Relaxed point defects in NaB3N (P-3m1)

Each is one defect in a periodic cell, named by the atoms that it adds and removes. Nearby atoms may have rearranged, and its site needn't be the most stable one. Unless it was free, the lattice is the bulk crystal's, which may come from another functional.

One N vacancy (B72N23Na24), relaxed in r2SCAN:
119
Lattice="8.4416 0 -5.9928 -4.2208 7.3106 -5.9928 4.2208 7.3106 5.9928" pbc="T T T"
Na 4.221 9.747 -8.251
Na 2.117 6.069 -8.198
Na 6.33 6.088 -8.215
N 4.252 4.854 -7.265
N 2.123 8.522 -7.276
N 6.331 8.543 -7.276
B 6.35 2.632 -6.729
B 2.997 4.142 -6.698
B 5.493 4.136 -6.71
B 7.225 4.147 -6.728
B 0.007 6.303 -6.715
B 4.239 6.298 -6.704
B -0.859 7.808 -6.726
B 0.877 7.81 -6.716
B 3.365 7.803 -6.708
B 5.099 7.813 -6.706
B 7.571 7.82 -6.716
B 2.107 9.954 -6.706
B 6.332 9.978 -6.708
B 5.457 11.475 -6.706
B 7.199 11.488 -6.704
B 8.443 1.153 -5.338
B 3.004 3.147 -5.259
B 5.514 3.13 -5.26
B 7.329 3.077 -5.338
B 6.373 4.623 -5.262
B 2.124 4.652 -5.26
B -0.867 6.816 -5.282
B 0.873 6.81 -5.273
B 3.363 6.803 -5.263
B 5.105 6.791 -5.264
B 7.575 6.808 -5.281
B -3.358 6.866 -5.26
B -0.002 8.312 -5.281
B 4.234 8.307 -5.26
B 8.439 8.317 -5.273
B 1.218 10.46 -5.264
B 2.967 10.456 -5.26
B 5.462 10.479 -5.26
B 7.2 10.477 -5.263
B 6.339 11.992 -5.264
B 7.583 14.174 -5.262
N 4.263 2.427 -4.698
N -2.123 6.134 -4.698
N 2.115 6.091 -4.698
N 6.356 6.059 -4.702
N -0.041 9.742 -4.702
N 4.221 9.747 -4.698
N 8.44 9.752 -4.698
N 6.347 13.441 -4.702
Na 0.015 4.887 -3.78
Na 4.24 4.864 -3.765
Na 2.116 8.523 -3.765
Na 6.334 8.537 -3.765
Na 4.213 12.183 -3.765
Na 8.441 12.206 -3.765
Na 6.26 1.168 -3.737
Na 8.433 4.96 -3.737
Na -2.031 8.493 -3.737
Na 0 2.437 -2.263
Na 4.218 2.44 -2.222
Na 2.118 6.104 -2.231
Na 6.308 6.098 -2.205
Na 10.556 6.093 -2.222
Na 4.221 9.747 -2.209
Na 8.428 9.749 -2.231
Na 0.016 9.765 -2.205
Na 2.116 13.39 -2.231
N 2.116 1.218 -1.31
N -0.002 4.879 -1.31
N 4.188 4.857 -1.272
N 8.429 4.866 -1.283
N 2.109 8.544 -1.282
N 6.318 8.52 -1.282
N 10.549 8.525 -1.31
N 0.002 12.221 -1.272
N 4.235 12.178 -1.282
B 0.877 0.528 -0.736
B 2.09 2.636 -0.735
B 2.946 4.141 -0.717
B 5.445 4.145 -0.711
B 1.215 4.151 -0.736
B 7.186 4.15 -0.715
B -0.001 6.317 -0.734
B 4.199 6.299 -0.705
B 8.435 6.302 -0.723
B 0.869 7.821 -0.722
B 3.34 7.813 -0.705
B 5.075 7.803 -0.706
B 7.565 7.808 -0.722
B 9.302 7.806 -0.734
B 11.79 7.839 -0.735
B 2.11 9.98 -0.706
B 6.337 9.952 -0.705
B 1.246 11.491 -0.705
B 2.986 11.478 -0.705
B 5.477 11.46 -0.706
B 0.003 13.655 -0.717
B 1.111 3.08 0.654
B 2.927 3.135 0.731
B 2.064 4.625 0.732
B 6.32 4.652 0.73
B 0.862 6.807 0.711
B 3.334 6.791 0.734
B 5.077 6.8 0.733
B 7.572 6.805 0.72
B 9.31 6.811 0.711
B 4.206 8.306 0.737
B 8.447 8.308 0.711
B 1.24 10.479 0.733
B 2.98 10.48 0.737
B 5.476 10.456 0.737
B 2.103 11.994 0.734
N 2.08 6.06 1.294
N 6.328 6.088 1.295
N 4.221 9.747 1.301
Na 4.203 4.863 2.227
Na 2.091 8.535 2.213
Na 6.335 8.509 2.213
